Relaxed surfaces of ThCu4Li (F-43m)

Miller indices refer to the conventional cell with roughly a = 7.2 Å. A slab's termination, or an adsorbate's site, needn't be the most stable one. Unless it was free, the lattice is the bulk crystal's, which may come from another functional.

A (111) slab with O added as an adsorbate (Cu8Li2OTh2), relaxed in RPBE with the first 7 atoms held:
13
Lattice="5.1937 0 0 -2.5968 4.4979 0 0 0 23.6017" pbc="T T F"
Li 0 2.999 6.593
Cu 1.287 0.743 8.111
Cu 3.907 0.743 8.111
Cu 2.597 3.012 8.111
Th 0 2.999 9.74
Cu 2.597 1.499 10.301
Li 0 0 10.801
Cu 1.327 2.296 12.3
Cu 3.866 2.296 12.3
Cu 2.597 0.097 12.413
Th 0 0.146 14.189
Cu 0 3.101 14.338
O 0 1.602 15.559

A (100) slab with O added as an adsorbate (Cu16Li4OTh4), relaxed in RPBE with the first 13 atoms held:
25
Lattice="7.345 0 0 0 7.345 0 0 0 22.965" pbc="T T F"
Li 5.509 1.836 6.571
Cu 2.827 1.006 7.613
Cu 0.846 2.667 7.613
Cu 6.339 4.518 7.613
Cu 4.678 6.499 7.613
Th 3.55 3.795 8.349
Th 0.122 7.223 8.349
Cu 4.612 0.939 9.323
Cu 6.406 2.733 9.323
Cu 0.864 4.536 9.368
Cu 2.809 6.481 9.368
Li 1.836 1.836 10.232
Li 5.509 5.509 10.232
Cu 6.439 0.825 11.075
Cu 4.498 2.767 11.075
Cu 2.754 4.634 11.132
Cu 0.962 6.426 11.132
Th 7.228 3.555 12.065
Th 3.738 0.065 12.556
Cu 0.861 0.953 12.844
Cu 2.61 2.868 12.825
Cu 4.626 4.533 12.844
Cu 6.54 6.282 12.825
Li 1.874 5.546 14.275
O 3.141 6.813 14.342

A (100) slab with O added as an adsorbate (Cu16Li4OTh4), relaxed in RPBE with the first 13 atoms held:
25
Lattice="7.345 0 0 0 7.345 0 0 0 22.965" pbc="T T F"
Li 5.509 1.836 6.571
Cu 2.827 1.006 7.613
Cu 0.846 2.667 7.613
Cu 6.339 4.518 7.613
Cu 4.678 6.499 7.613
Th 3.55 3.795 8.349
Th 0.122 7.223 8.349
Cu 4.612 0.939 9.323
Cu 6.406 2.733 9.323
Cu 0.864 4.536 9.368
Cu 2.809 6.481 9.368
Li 1.836 1.836 10.232
Li 5.509 5.509 10.232
Cu 6.498 0.854 11.11
Cu 4.568 2.854 11.063
Cu 2.69 4.605 11.127
Cu 0.932 6.422 11.112
Th 3.801 0.149 12.065
Th 7.233 3.629 12.444
Cu 1.047 0.874 12.821
Cu 2.77 2.765 12.827
Cu 4.41 4.746 12.822
Cu 6.428 6.441 12.939
O 0.146 4.774 14.087
Li 1.778 5.545 14.109

A (100) slab with O added as an adsorbate (Cu16Li4OTh4), relaxed in RPBE with the first 13 atoms held:
25
Lattice="7.345 0 0 0 7.345 0 0 0 22.965" pbc="T T F"
Li 5.509 1.836 6.571
Cu 2.827 1.006 7.613
Cu 0.846 2.667 7.613
Cu 6.339 4.518 7.613
Cu 4.678 6.499 7.613
Th 3.55 3.795 8.349
Th 0.122 7.223 8.349
Cu 4.612 0.939 9.323
Cu 6.406 2.733 9.323
Cu 0.864 4.536 9.368
Cu 2.809 6.481 9.368
Li 1.836 1.836 10.232
Li 5.509 5.509 10.232
Cu 6.559 0.785 10.951
Cu 4.457 2.887 10.95
Cu 2.699 4.644 11.065
Cu 0.972 6.372 11.066
Th 4.206 0.535 12.678
Cu 1.196 0.734 12.75
Th 6.805 3.134 12.683
Cu 4.405 4.87 12.75
Cu 2.471 2.937 12.751
Cu 6.609 6.145 12.751
Li 1.834 5.508 13.641
O 5.504 1.835 13.81
